Relaxed structures from a DFT study of the reaction O-Hf(C5H5)(NMe2)2* + MeOH → O-Hf(C5H5)(NMe2)(OMe)* + HNMe2 (co-reactant's ligand exchange; following O-H* + HfCp(NMe2)3 → O-Hf(C5H5)(NMe2)2* + HNMe2; the grafted Hf is bonded to one O of the surface) on α-cristobalite SiO2(101) with 4.9 single silanols per nm²

They can include metastable forms and reference structures, such as a clean host or a free molecule. Learned potentials proposed many of the starting structures, and made any amorphous part.

A slab (C8H29HfNO65Si32), relaxed in r2SCAN+rVV10 with the first 40 atoms held:
136
Lattice="12.8567 0 0 -2.0524 12.6918 0 0 0 27.5" pbc="T T F"
H 7.08 2.814 6
H 3.353 5.987 6
H -0.375 9.16 6
H 8.755 12.333 6
H 1.73 0.184 6.474
H 10.859 3.357 6.474
H 7.132 6.53 6.474
H 3.405 9.703 6.474
O 5.86 1.102 7.332
O 2.133 4.275 7.332
O 11.262 7.448 7.332
O 7.535 10.621 7.332
Si 6.589 2.542 7.355
Si 2.862 5.715 7.355
Si -0.866 8.888 7.355
Si 8.264 12.061 7.355
Si 2.254 0.294 7.843
O 9.266 0.518 7.774
Si 11.383 3.467 7.843
O 5.539 3.691 7.774
Si 7.656 6.64 7.843
O 1.812 6.864 7.774
Si 3.929 9.813 7.843
O 10.942 10.037 7.774
O 0 2.816 7.898
O 9.129 5.989 7.898
O 5.402 9.162 7.898
O 1.675 12.335 7.898
Si 5.232 0.017 8.345
O 2.383 1.84 8.29
Si 1.505 3.19 8.345
O 11.512 5.013 8.29
Si 10.634 6.363 8.345
O 7.785 8.186 8.29
Si 6.907 9.536 8.345
O 4.058 11.358 8.29
O 7.806 2.577 8.414
O 4.078 5.75 8.414
O 0.351 8.923 8.414
O 9.48 12.096 8.414
Si 10.774 11.237 8.848
Si 9.109 1.719 8.855
O 10.407 2.678 8.863
Si 5.379 4.894 8.854
O 6.681 5.849 8.863
Si 1.65 8.064 8.852
O 2.953 9.02 8.864
O -0.775 12.188 8.866
O 5.227 0.636 9.843
O 1.519 3.838 9.817
O 10.671 7.011 9.82
O 6.944 10.181 9.82
O 1.46 7.476 10.345
O 10.522 10.654 10.331
O 8.95 1.151 10.36
O 5.202 4.335 10.361
O 9.226 5.333 11.218
O 5.469 8.529 11.224
Si 4.596 0.413 11.317
O 0.129 2.145 11.268
Si 0.876 3.582 11.267
Si 10.001 6.754 11.257
Si 6.272 9.937 11.259
O 1.737 11.702 11.312
O -0.169 4.77 11.606
O 8.969 7.947 11.594
O 5.267 11.152 11.592
O 3.613 1.641 11.692
Si 11.058 10.824 11.847
Si 9.433 1.365 11.894
Si 5.689 4.556 11.891
Si 1.937 7.69 11.877
O -0.338 10.161 11.973
O 7.159 3.941 12.139
O 3.413 7.082 12.122
O 10.905 0.761 12.16
O -1.648 12.382 12.245
O 9.54 2.932 12.271
O 5.811 6.125 12.264
O 2.053 9.251 12.257
O 5.785 0.414 12.419
Si 12.467 1.089 12.393
O 2.054 3.657 12.363
Si 8.708 4.309 12.368
O 11.154 6.771 12.392
Si 4.952 7.488 12.357
O 7.43 9.935 12.39
Si 1.17 10.606 12.371
Si -0.381 5.904 12.743
Si 8.746 9.066 12.744
O 8.371 0.595 12.838
Si 3.361 2.806 12.798
O 0.893 6.896 12.83
O 10.025 10.053 12.833
Si 5.069 12.261 12.76
O 4.649 3.789 12.859
O 8.938 5.014 13.825
O 5.143 8.198 13.82
O 1.249 11.192 13.849
O -0.125 1.731 13.867
H 0.783 1.653 14.201
O 2.961 2.228 14.248
H 9.845 4.972 14.159
O -0.73 5.2 14.173
H 6.046 8.189 14.168
O 8.408 8.333 14.161
H 4.883 10.552 14.168
O 4.9 11.516 14.196
H 8.709 7.422 14.26
H -0.296 4.363 14.369
H 3.581 1.688 14.79
H 5.994 1.986 15.111
H -1.25 10.729 15.191
H 3.177 9.056 15.259
H 10.517 12.102 15.378
O 4.534 0.68 15.745
Hf 1.462 11.712 15.726
C -1.529 11.545 15.866
C 5.75 1.36 15.975
H 6.564 0.647 16.124
C 2.743 9.561 16.111
N -0.393 12.406 16.14
H 0.686 8.705 16.182
H 0.493 1.394 16.648
C 1.423 9.379 16.596
H 4.372 10.916 16.781
H 10.919 11.096 16.785
H 5.658 2.001 16.856
C 3.372 10.532 16.917
C 1.321 0.792 17.046
H 2.178 1.453 17.191
C 1.243 10.231 17.714
C 2.446 10.952 17.905
H 1.003 0.418 18.032
H 0.343 10.327 18.301
H 2.624 11.699 18.664

A slab (C8H29HfNO65Si32), relaxed in r2SCAN+rVV10 with the first 40 atoms held:
136
Lattice="12.8567 0 0 -2.0524 12.6918 0 0 0 27.5" pbc="T T F"
H 7.08 2.814 6
H 3.353 5.987 6
H -0.375 9.16 6
H 8.755 12.333 6
H 1.73 0.184 6.474
H 10.859 3.357 6.474
H 7.132 6.53 6.474
H 3.405 9.703 6.474
O 5.86 1.102 7.332
O 2.133 4.275 7.332
O 11.262 7.448 7.332
O 7.535 10.621 7.332
Si 6.589 2.542 7.355
Si 2.862 5.715 7.355
Si -0.866 8.888 7.355
Si 8.264 12.061 7.355
Si 2.254 0.294 7.843
O 9.266 0.518 7.774
Si 11.383 3.467 7.843
O 5.539 3.691 7.774
Si 7.656 6.64 7.843
O 1.812 6.864 7.774
Si 3.929 9.813 7.843
O 10.942 10.037 7.774
O 0 2.816 7.898
O 9.129 5.989 7.898
O 5.402 9.162 7.898
O 1.675 12.335 7.898
Si 5.232 0.017 8.345
O 2.383 1.84 8.29
Si 1.505 3.19 8.345
O 11.512 5.013 8.29
Si 10.634 6.363 8.345
O 7.785 8.186 8.29
Si 6.907 9.536 8.345
O 4.058 11.358 8.29
O 7.806 2.577 8.414
O 4.078 5.75 8.414
O 0.351 8.923 8.414
O 9.48 12.096 8.414
Si 10.775 11.237 8.848
Si 9.109 1.719 8.854
O 10.408 2.678 8.863
Si 5.379 4.893 8.854
O 6.681 5.848 8.863
Si 1.65 8.064 8.852
O 2.953 9.019 8.864
O -0.775 12.188 8.866
O 5.226 0.636 9.843
O 1.52 3.839 9.816
O 10.672 7.011 9.82
O 6.945 10.18 9.82
O 1.459 7.476 10.345
O 10.524 10.654 10.332
O 8.949 1.151 10.36
O 5.2 4.334 10.361
O 9.232 5.329 11.218
O 5.473 8.524 11.221
Si 4.599 0.411 11.318
O 0.135 2.141 11.266
Si 0.879 3.58 11.268
Si 10.004 6.751 11.257
Si 6.274 9.933 11.259
O 1.742 11.698 11.314
O -0.167 4.765 11.608
O 8.97 7.942 11.595
O 5.266 11.146 11.593
O 3.613 1.636 11.697
Si 11.06 10.822 11.848
Si 9.435 1.362 11.893
Si 5.69 4.553 11.891
Si 1.938 7.688 11.877
O -0.336 10.16 11.974
O 7.162 3.94 12.133
O 3.415 7.08 12.116
O 10.908 0.759 12.155
O -1.647 12.38 12.249
O 9.54 2.928 12.274
O 5.811 6.122 12.266
O 2.054 9.248 12.26
O 5.79 0.413 12.417
Si 12.47 1.087 12.391
O 2.059 3.656 12.362
Si 8.71 4.306 12.367
O 11.158 6.769 12.392
Si 4.953 7.485 12.355
O 7.431 9.931 12.389
Si 1.173 10.604 12.373
Si -0.379 5.901 12.744
Si 8.747 9.062 12.744
O 8.376 0.586 12.837
Si 3.364 2.803 12.801
O 0.897 6.891 12.831
O 10.025 10.05 12.832
Si 5.071 12.257 12.759
O 4.653 3.784 12.86
O 8.936 5.013 13.824
O 5.142 8.198 13.817
O -0.127 1.733 13.865
O 1.252 11.191 13.851
H 0.781 1.654 14.202
H 9.843 4.971 14.159
O -0.729 5.197 14.174
H 6.043 8.186 14.169
O 8.41 8.33 14.161
H 4.879 10.55 14.17
O 4.901 11.514 14.196
O 2.96 2.229 14.251
H 8.71 7.418 14.261
H -0.303 4.354 14.365
H 3.574 1.684 14.796
H -1.264 10.712 15.171
H 3.177 9.06 15.271
H 5.789 2.247 15.441
H 10.493 12.077 15.353
Hf 1.438 11.705 15.733
O 4.497 0.681 15.771
C -1.553 11.523 15.846
H 6.559 0.706 15.869
C 5.703 1.354 16.067
C 2.736 9.563 16.121
N -0.424 12.39 16.132
H 0.687 8.689 16.187
H 0.453 1.375 16.629
C 1.417 9.37 16.602
H 4.352 10.935 16.794
H 10.89 11.068 16.759
C 3.355 10.541 16.927
C 1.276 0.772 17.037
H 5.715 1.664 17.116
H 2.129 1.435 17.196
C 1.227 10.221 17.719
C 2.422 10.953 17.912
H 0.945 0.395 18.017
H 0.325 10.308 18.306
H 2.592 11.704 18.671

A slab (C8H29HfNO65Si32), relaxed in r2SCAN+rVV10 with the first 40 atoms held:
136
Lattice="12.8567 0 0 -2.0524 12.6918 0 0 0 27.5" pbc="T T F"
H 7.08 2.814 6
H 3.353 5.987 6
H -0.375 9.16 6
H 8.755 12.333 6
H 1.73 0.184 6.474
H 10.859 3.357 6.474
H 7.132 6.53 6.474
H 3.405 9.703 6.474
O 5.86 1.102 7.332
O 2.133 4.275 7.332
O 11.262 7.448 7.332
O 7.535 10.621 7.332
Si 6.589 2.542 7.355
Si 2.862 5.715 7.355
Si -0.866 8.888 7.355
Si 8.264 12.061 7.355
Si 2.254 0.294 7.843
O 9.266 0.518 7.774
Si 11.383 3.467 7.843
O 5.539 3.691 7.774
Si 7.656 6.64 7.843
O 1.812 6.864 7.774
Si 3.929 9.813 7.843
O 10.942 10.037 7.774
O 0 2.816 7.898
O 9.129 5.989 7.898
O 5.402 9.162 7.898
O 1.675 12.335 7.898
Si 5.232 0.017 8.345
O 2.383 1.84 8.29
Si 1.505 3.19 8.345
O 11.512 5.013 8.29
Si 10.634 6.363 8.345
O 7.785 8.186 8.29
Si 6.907 9.536 8.345
O 4.058 11.358 8.29
O 7.806 2.577 8.414
O 4.078 5.75 8.414
O 0.351 8.923 8.414
O 9.48 12.096 8.414
Si 10.774 11.237 8.847
Si 9.109 1.719 8.854
O 10.408 2.678 8.864
Si 5.378 4.893 8.854
O 6.681 5.848 8.863
Si 1.65 8.064 8.852
O 2.953 9.019 8.864
O -0.776 12.187 8.866
O 5.231 0.641 9.841
O 1.518 3.832 9.821
O 10.672 7.009 9.822
O 6.948 10.182 9.82
O 1.462 7.48 10.347
O 10.516 10.649 10.327
O 8.947 1.148 10.357
O 5.201 4.334 10.36
O 9.249 5.317 11.223
O 5.494 8.512 11.22
Si 4.605 0.407 11.315
O 0.139 2.138 11.285
Si 0.887 3.575 11.277
Si 10.012 6.743 11.262
Si 6.284 9.927 11.26
O 1.753 11.691 11.297
O -0.156 4.763 11.622
O 8.972 7.928 11.605
O 5.268 11.13 11.602
O 3.616 1.626 11.702
Si 11.067 10.812 11.837
Si 9.44 1.348 11.889
Si 5.699 4.544 11.888
Si 1.949 7.69 11.877
O -0.327 10.148 11.944
O 10.913 0.74 12.139
O 7.172 3.928 12.118
O 3.426 7.081 12.11
O -1.635 12.367 12.242
O 9.551 2.913 12.276
O 5.82 6.112 12.271
O 2.064 9.249 12.268
O 5.795 0.404 12.415
Si 12.473 1.07 12.394
O 2.071 3.651 12.368
Si 8.719 4.291 12.366
O 11.168 6.768 12.395
Si 4.966 7.477 12.354
O 7.445 9.931 12.387
Si 1.174 10.602 12.355
Si 8.757 9.058 12.747
O 8.384 0.573 12.836
Si 3.375 2.796 12.805
Si -0.367 5.905 12.751
O 0.91 6.894 12.835
O 10.043 10.037 12.83
Si 5.075 12.248 12.762
O 4.667 3.773 12.859
O 8.936 4.99 13.827
O 5.152 8.192 13.816
O 1.224 11.207 13.827
O -0.137 1.688 13.88
H 0.754 1.567 14.242
H 9.837 4.937 14.174
O -0.712 5.218 14.19
H 6.052 8.175 14.171
O 8.415 8.34 14.17
H 4.895 10.547 14.178
O 4.898 11.511 14.201
O 2.982 2.227 14.26
H 8.735 7.439 14.289
H -0.24 4.41 14.417
H 3.597 1.681 14.799
H 3.178 9.077 15.214
H -1.308 10.727 15.157
H 10.454 12.09 15.385
H 5.827 2.188 15.48
Hf 1.412 11.691 15.715
O 4.495 0.651 15.785
H 6.554 0.635 15.937
C -1.582 11.529 15.851
H 0.668 8.657 16.045
C 5.707 1.301 16.109
C 2.711 9.547 16.067
N -0.446 12.391 16.126
C 1.38 9.329 16.504
H 0.44 1.368 16.671
H 4.295 10.905 16.832
H 10.882 11.06 16.767
C 3.299 10.5 16.925
C 1.273 0.761 17.051
H 2.129 1.423 17.2
H 5.696 1.615 17.156
C 1.15 10.141 17.642
C 2.335 10.872 17.896
H 0.963 0.37 18.033
H 0.231 10.203 18.205
H 2.479 11.596 18.685

A slab (C8H29HfNO65Si32), relaxed in r2SCAN+rVV10 with the first 40 atoms held:
136
Lattice="12.8567 0 0 -2.0524 12.6918 0 0 0 27.5" pbc="T T F"
H 7.08 2.814 6
H 3.353 5.987 6
H -0.375 9.16 6
H 8.755 12.333 6
H 1.73 0.184 6.474
H 10.859 3.357 6.474
H 7.132 6.53 6.474
H 3.405 9.703 6.474
O 5.86 1.102 7.332
O 2.133 4.275 7.332
O 11.262 7.448 7.332
O 7.535 10.621 7.332
Si 6.589 2.542 7.355
Si 2.862 5.715 7.355
Si -0.866 8.888 7.355
Si 8.264 12.061 7.355
Si 2.254 0.294 7.843
O 9.266 0.518 7.774
Si 11.383 3.467 7.843
O 5.539 3.691 7.774
Si 7.656 6.64 7.843
O 1.812 6.864 7.774
Si 3.929 9.813 7.843
O 10.942 10.037 7.774
O 0 2.816 7.898
O 9.129 5.989 7.898
O 5.402 9.162 7.898
O 1.675 12.335 7.898
Si 5.232 0.017 8.345
O 2.383 1.84 8.29
Si 1.505 3.19 8.345
O 11.512 5.013 8.29
Si 10.634 6.363 8.345
O 7.785 8.186 8.29
Si 6.907 9.536 8.345
O 4.058 11.358 8.29
O 7.806 2.577 8.414
O 4.078 5.75 8.414
O 0.351 8.923 8.414
O 9.48 12.096 8.414
Si 10.774 11.24 8.845
Si 9.106 1.718 8.851
O 10.408 2.674 8.864
Si 5.378 4.893 8.851
O 6.68 5.848 8.864
Si 1.648 8.064 8.853
O 2.952 9.019 8.866
O -0.771 12.185 8.867
O 5.245 0.61 9.845
O 1.573 3.833 9.824
O 10.658 7.004 9.825
O 6.939 10.18 9.827
O 8.923 1.138 10.347
O 5.189 4.318 10.347
O 1.45 7.479 10.348
O 10.511 10.685 10.335
O 0.184 2.088 11.172
O 5.51 8.516 11.25
Si 4.652 0.378 11.325
Si 0.926 3.525 11.264
O 9.261 5.318 11.261
Si 10.036 6.738 11.288
Si 6.324 9.918 11.29
O 1.847 11.643 11.403
O -0.128 4.693 11.625
O 3.63 1.58 11.664
O 9.021 7.931 11.668
O 5.318 11.113 11.695
Si 11.098 10.835 11.832
Si 9.459 1.34 11.863
Si 5.709 4.511 11.869
Si 1.967 7.634 11.874
O -0.299 10.158 11.871
O 10.937 0.716 12.043
O 3.453 7.029 12.043
O 7.178 3.875 12.063
O 9.578 2.902 12.246
Si 12.479 1.079 12.314
O 5.832 6.072 12.265
Si 4.986 7.442 12.346
O 2.061 9.182 12.322
O -1.593 12.388 12.273
O 5.858 0.46 12.4
O 2.063 3.53 12.418
Si 8.713 4.262 12.367
O 11.232 6.733 12.377
O 7.49 9.892 12.406
Si 1.183 10.541 12.39
Si 3.417 2.722 12.793
O 4.673 3.737 12.837
Si -0.336 5.837 12.753
O 0.957 6.809 12.837
Si 8.832 9.073 12.807
O 10.097 10.077 12.845
Si 5.108 12.276 12.803
O 8.451 0.558 12.851
O -0.212 1.826 13.761
O 5.224 8.05 13.838
O 8.828 4.899 13.855
O 1.122 11.081 13.9
H 5.255 9.007 13.952
H 0.686 1.846 14.115
O 3.133 2.065 14.25
O -0.667 5.139 14.186
H 9.714 5.084 14.189
O 4.845 11.578 14.244
H -0.459 4.2 14.258
O 8.708 8.447 14.291
H 8.016 7.793 14.433
H 3.763 1.42 14.615
H 4.149 12.015 14.779
H 1.48 0.029 14.879
H 3.329 8.826 14.927
H 0.851 8.114 15.612
O 4.8 0.073 15.672
C 2.827 9.11 15.837
Hf 1.5 11.201 15.815
H -1.977 12.279 15.845
C 1.082 0.022 15.898
H 5.933 1.746 16.076
H 0.986 1.063 16.235
C 1.515 8.729 16.202
C 5.387 0.963 16.609
N -0.104 11.948 16.786
C 3.348 9.933 16.864
H 4.328 10.387 16.872
H 4.618 1.431 17.229
H 6.091 0.433 17.26
C 1.224 9.31 17.457
C 2.355 10.056 17.869
H 0.293 9.215 17.992
H -1.642 11.367 18.112
C -0.67 11.882 18.114
H 1.212 0.199 18.514
H 2.443 10.627 18.783
H -0.006 11.361 18.801
